Relaxed structures from a DFT study of these cases:
- HfCl4 adsorbed on a full inhibitor layer of acetic acid (bound by AcOH → C2H3O* + O* + ½ H2; 3.9 per nm²) on bare Mo(110)
- the reaction HfCl4 → HfCl3* + Cl* at a full inhibitor layer of acetic acid (bound by AcOH → C2H3O* + O* + ½ H2; 3.9 per nm²) on bare Mo(110)
- HfCl4 adsorbed on a full inhibitor layer of acetic acid (bound by AcOH → C2H3O* + O* + ½ H2; 3.9 per nm²), less one molecule per cell, on bare Mo(110)
- the reaction HfCl4 → HfCl3* + Cl* at a full inhibitor layer of acetic acid (bound by AcOH → C2H3O* + O* + ½ H2; 3.9 per nm²), less one molecule per cell, on bare Mo(110)

They can include metastable forms and reference structures, such as a clean host or a free molecule. Learned potentials proposed many of the starting structures, and made any amorphous part.

A slab (C10Cl4H15HfMo88O10), relaxed in r2SCAN+rVV10 with the first 44 atoms held:
128
Lattice="12.9631 0 0 -6.1003 11.8623 0 0 0 25" pbc="T T F"
Mo 6.482 0 6
Mo 9.15 0.539 6
Mo 11.819 1.078 6
Mo 1.525 1.618 6
Mo 4.194 2.157 6
Mo 6.863 2.696 6
Mo 9.532 3.235 6
Mo -0.762 3.774 6
Mo 1.906 4.314 6
Mo 4.575 4.853 6
Mo 7.244 5.392 6
Mo -3.05 5.931 6
Mo -0.381 6.47 6
Mo 2.288 7.01 6
Mo 4.957 7.549 6
Mo 7.625 8.088 6
Mo -2.669 8.627 6
Mo 0 9.166 6
Mo 2.669 9.706 6
Mo 5.338 10.245 6
Mo -4.957 10.784 6
Mo -2.288 11.323 6
Mo 0 0 8.223
Mo 2.669 0.539 8.223
Mo 5.338 1.078 8.223
Mo 8.007 1.618 8.223
Mo 10.676 2.157 8.223
Mo 0.381 2.696 8.223
Mo 3.05 3.235 8.223
Mo 5.719 3.774 8.223
Mo 8.388 4.314 8.223
Mo -1.906 4.853 8.223
Mo 0.763 5.392 8.223
Mo 3.431 5.931 8.223
Mo 6.1 6.47 8.223
Mo 8.769 7.01 8.223
Mo -1.525 7.549 8.223
Mo 1.144 8.088 8.223
Mo 3.813 8.627 8.223
Mo 6.482 9.166 8.223
Mo -3.813 9.706 8.223
Mo -1.144 10.245 8.223
Mo 1.525 10.784 8.223
Mo 4.194 11.323 8.223
Mo 1.889 4.328 10.437
Mo 4.597 4.842 10.435
Mo 9.886 5.928 10.442
Mo 0.024 9.156 10.37
Mo 5.333 10.262 10.426
Mo 0.39 11.83 10.406
Mo 9.15 0.54 10.506
Mo 11.836 1.07 10.471
Mo 1.535 1.632 10.463
Mo 4.174 2.162 10.457
Mo 6.858 2.709 10.455
Mo 9.521 3.251 10.511
Mo -0.756 3.766 10.458
Mo 7.266 5.404 10.46
Mo -0.378 6.48 10.468
Mo 2.331 7.022 10.466
Mo 4.982 7.529 10.473
Mo 7.611 8.11 10.484
Mo -2.653 8.633 10.478
Mo 2.676 9.694 10.483
Mo -4.916 10.788 10.457
Mo -2.285 11.337 10.481
Mo -0.02 0.082 12.572
Mo 5.382 1.071 12.619
Mo 3.094 3.284 12.625
Mo 5.731 3.784 12.607
Mo 0.78 5.443 12.57
Mo 3.384 5.871 12.642
Mo -1.52 7.61 12.583
Mo 3.966 8.71 12.62
Mo 6.586 9.218 12.621
Mo -1.153 10.267 12.627
Mo 1.47 10.722 12.608
Mo 7.941 1.571 12.686
Mo 10.654 2.239 12.675
Mo 0.258 2.804 12.703
Mo 8.405 4.254 12.702
Mo -1.848 4.929 12.673
Mo 6.04 6.423 12.672
Mo 8.863 7.023 12.738
Mo 1.071 8.124 12.699
Mo -3.896 9.787 12.718
Mo 4.2 11.281 12.694
Mo 2.65 0.621 12.753
O 8.678 0.032 13.791
O 9.089 2.741 13.878
O -0.261 4.381 13.9
O 1.797 6.585 13.985
O 4.456 7.005 13.967
O 11.448 0.607 14.118
C 4.627 2.33 14.126
O 7.103 7.628 14.073
C -0.52 1.559 14.224
O 9.506 5.455 14.213
C -2.459 6.432 14.188
O 3.262 2.066 14.304
C 8.132 8.564 14.254
C -2.086 11.054 14.316
O -3.452 11.109 14.357
Cl 1.109 9.273 14.95
Cl 4.492 9.628 15
H 5.899 3.821 15.105
C 5.33 2.897 15.334
Hf 3.018 7.5 15.372
C -1.894 6.725 15.545
H -1.294 7.639 15.531
C -0.088 1.782 15.638
H -0.425 11.541 15.626
H 6.064 2.186 15.723
H 0.761 2.464 15.685
C 8.349 8.786 15.721
C -1.499 11.366 15.666
H -1.243 5.897 15.847
H -3.64 9.223 15.922
H 4.095 0.371 16.098
H 0.195 0.827 16.095
H 4.61 3.161 16.108
H 7.583 9.467 16.105
H -0.916 2.207 16.213
Cl 3.242 5.31 16.275
H -2.688 6.833 16.286
H 8.248 7.838 16.255
H -1.676 10.514 16.333
Cl 2.83 8.307 17.609

A slab (C10Cl4H15HfMo88O10), relaxed in r2SCAN+rVV10 with the first 44 atoms held:
128
Lattice="12.9631 0 0 -6.1003 11.8623 0 0 0 25" pbc="T T F"
Mo 6.482 0 6
Mo 9.15 0.539 6
Mo 11.819 1.078 6
Mo 1.525 1.618 6
Mo 4.194 2.157 6
Mo 6.863 2.696 6
Mo 9.532 3.235 6
Mo -0.762 3.774 6
Mo 1.906 4.314 6
Mo 4.575 4.853 6
Mo 7.244 5.392 6
Mo -3.05 5.931 6
Mo -0.381 6.47 6
Mo 2.288 7.01 6
Mo 4.957 7.549 6
Mo 7.625 8.088 6
Mo -2.669 8.627 6
Mo 0 9.166 6
Mo 2.669 9.706 6
Mo 5.338 10.245 6
Mo -4.957 10.784 6
Mo -2.288 11.323 6
Mo 0 0 8.223
Mo 2.669 0.539 8.223
Mo 5.338 1.078 8.223
Mo 8.007 1.618 8.223
Mo 10.676 2.157 8.223
Mo 0.381 2.696 8.223
Mo 3.05 3.235 8.223
Mo 5.719 3.774 8.223
Mo 8.388 4.314 8.223
Mo -1.906 4.853 8.223
Mo 0.763 5.392 8.223
Mo 3.431 5.931 8.223
Mo 6.1 6.47 8.223
Mo 8.769 7.01 8.223
Mo -1.525 7.549 8.223
Mo 1.144 8.088 8.223
Mo 3.813 8.627 8.223
Mo 6.482 9.166 8.223
Mo -3.813 9.706 8.223
Mo -1.144 10.245 8.223
Mo 1.525 10.784 8.223
Mo 4.194 11.323 8.223
Mo 1.883 4.328 10.431
Mo 4.599 4.837 10.428
Mo 9.89 5.93 10.446
Mo 0.027 9.156 10.386
Mo 5.334 10.26 10.426
Mo 0.384 11.814 10.434
Mo 9.153 0.547 10.498
Mo 11.839 1.071 10.468
Mo 1.53 1.633 10.457
Mo 4.175 2.159 10.454
Mo 6.856 2.704 10.452
Mo 9.52 3.253 10.514
Mo -0.752 3.766 10.463
Mo 7.262 5.402 10.456
Mo -0.381 6.478 10.478
Mo 2.327 7.014 10.453
Mo 4.975 7.537 10.485
Mo 7.612 8.109 10.478
Mo -2.646 8.642 10.492
Mo 2.687 9.695 10.483
Mo -4.913 10.788 10.451
Mo -2.302 11.339 10.481
Mo -0.016 0.065 12.555
Mo 5.364 1.08 12.629
Mo 3.078 3.292 12.606
Mo 5.732 3.788 12.607
Mo 0.776 5.436 12.582
Mo 3.382 5.876 12.617
Mo -1.542 7.577 12.602
Mo 6.59 9.2 12.609
Mo 1.51 10.761 12.575
Mo 2.651 0.625 12.728
Mo 7.925 1.586 12.692
Mo 10.626 2.252 12.654
Mo 0.232 2.769 12.718
Mo 8.382 4.277 12.703
Mo -1.847 4.911 12.677
Mo 6.04 6.417 12.671
Mo 1.13 8.072 12.669
Mo 3.948 8.762 12.67
Mo -3.887 9.778 12.717
Mo -1.132 10.219 12.725
Mo 4.202 11.311 12.692
Mo 8.842 7.04 12.75
O 8.709 0.063 13.792
O 9.083 2.758 13.875
O -0.268 4.359 13.907
O 4.462 7.028 13.915
C 4.59 2.366 14.118
O 1.845 6.518 14.057
O 7.035 7.687 14.086
O 11.513 0.467 14.173
C -0.565 1.513 14.235
O 9.474 5.454 14.215
C -2.472 6.409 14.193
O 3.228 2.084 14.29
C 8.136 8.551 14.255
O -3.513 11.134 14.337
C -2.144 11.131 14.323
Cl 0.576 9.622 14.578
H 5.927 3.835 15.036
C 5.234 3.013 15.312
Cl 3.982 9.535 15.353
C -1.906 6.694 15.55
Hf 3.06 7.294 15.466
H -1.25 7.569 15.534
C -0.095 1.773 15.633
H 0.7 2.518 15.653
C 8.357 8.784 15.719
C -1.625 11.497 15.69
H -0.572 11.771 15.688
H 5.847 2.297 15.867
H -1.303 5.839 15.873
H -3.62 9.196 15.914
H 4.477 3.443 15.969
H 3.878 0.455 16.095
H 0.277 0.843 16.076
H 7.61 9.49 16.097
H -0.933 2.135 16.238
H -2.699 6.861 16.281
H 8.231 7.844 16.264
H -1.747 10.636 16.357
Cl 4.395 5.94 16.83
Cl 1.388 7.648 17.114

A slab (C10Cl4H15HfMo88O10), relaxed in r2SCAN+rVV10 with the first 44 atoms held:
128
Lattice="12.9631 0 0 -6.1003 11.8623 0 0 0 25" pbc="T T F"
Mo 6.482 0 6
Mo 9.15 0.539 6
Mo 11.819 1.078 6
Mo 1.525 1.618 6
Mo 4.194 2.157 6
Mo 6.863 2.696 6
Mo 9.532 3.235 6
Mo -0.762 3.774 6
Mo 1.906 4.314 6
Mo 4.575 4.853 6
Mo 7.244 5.392 6
Mo -3.05 5.931 6
Mo -0.381 6.47 6
Mo 2.288 7.01 6
Mo 4.957 7.549 6
Mo 7.625 8.088 6
Mo -2.669 8.627 6
Mo 0 9.166 6
Mo 2.669 9.706 6
Mo 5.338 10.245 6
Mo -4.957 10.784 6
Mo -2.288 11.323 6
Mo 0 0 8.223
Mo 2.669 0.539 8.223
Mo 5.338 1.078 8.223
Mo 8.007 1.618 8.223
Mo 10.676 2.157 8.223
Mo 0.381 2.696 8.223
Mo 3.05 3.235 8.223
Mo 5.719 3.774 8.223
Mo 8.388 4.314 8.223
Mo -1.906 4.853 8.223
Mo 0.763 5.392 8.223
Mo 3.431 5.931 8.223
Mo 6.1 6.47 8.223
Mo 8.769 7.01 8.223
Mo -1.525 7.549 8.223
Mo 1.144 8.088 8.223
Mo 3.813 8.627 8.223
Mo 6.482 9.166 8.223
Mo -3.813 9.706 8.223
Mo -1.144 10.245 8.223
Mo 1.525 10.784 8.223
Mo 4.194 11.323 8.223
Mo 1.882 4.325 10.433
Mo 4.6 4.838 10.427
Mo 9.89 5.931 10.445
Mo 0.025 9.156 10.385
Mo 5.333 10.26 10.425
Mo 0.383 11.814 10.431
Mo 9.153 0.546 10.495
Mo 11.838 1.071 10.468
Mo 1.531 1.631 10.458
Mo 4.175 2.158 10.455
Mo 6.856 2.704 10.453
Mo 9.521 3.253 10.512
Mo -0.754 3.766 10.462
Mo 7.263 5.402 10.455
Mo -0.381 6.478 10.476
Mo 2.326 7.013 10.453
Mo 4.974 7.537 10.484
Mo 7.611 8.11 10.479
Mo -2.646 8.641 10.49
Mo 2.686 9.695 10.482
Mo -4.914 10.788 10.45
Mo -2.301 11.338 10.481
Mo -0.02 0.064 12.557
Mo 5.367 1.083 12.629
Mo 3.082 3.291 12.605
Mo 5.73 3.79 12.605
Mo 0.777 5.434 12.581
Mo 3.381 5.876 12.617
Mo -1.543 7.581 12.601
Mo 6.587 9.201 12.61
Mo 1.508 10.758 12.573
Mo 2.652 0.622 12.729
Mo 7.924 1.584 12.691
Mo 10.627 2.252 12.656
Mo 0.234 2.772 12.716
Mo 8.383 4.277 12.704
Mo -1.845 4.912 12.678
Mo 6.038 6.416 12.671
Mo 8.845 7.038 12.747
Mo 1.123 8.074 12.667
Mo 3.946 8.761 12.668
Mo -3.891 9.777 12.718
Mo -1.139 10.225 12.726
Mo 4.198 11.311 12.688
O 8.705 0.06 13.791
O 9.082 2.758 13.874
O -0.266 4.36 13.909
O 4.46 7.027 13.915
C 4.586 2.368 14.12
O 1.844 6.522 14.055
O 7.02 7.696 14.086
O 11.501 0.479 14.163
C -0.56 1.513 14.232
O 9.474 5.456 14.216
C -2.47 6.409 14.192
O 3.222 2.078 14.284
C 8.132 8.545 14.255
O -3.523 11.132 14.342
C -2.156 11.125 14.327
Cl 0.57 9.62 14.577
H 5.926 3.813 15.069
C 5.217 3.001 15.329
Cl 3.974 9.53 15.356
C -1.903 6.695 15.547
Hf 3.062 7.286 15.469
H -1.247 7.569 15.53
C -0.091 1.763 15.632
H 0.73 2.479 15.655
C 8.351 8.779 15.719
C -1.635 11.491 15.693
H -0.581 11.762 15.69
H 5.806 2.272 15.892
H -1.3 5.841 15.872
H -3.625 9.189 15.917
H 4.452 3.438 15.972
H 3.871 0.451 16.1
H 0.243 0.822 16.083
H 7.605 9.488 16.093
H -0.919 2.159 16.23
H -2.697 6.864 16.277
H 8.221 7.841 16.266
H -1.757 10.63 16.36
Cl 4.4 5.94 16.838
Cl 1.386 7.632 17.115
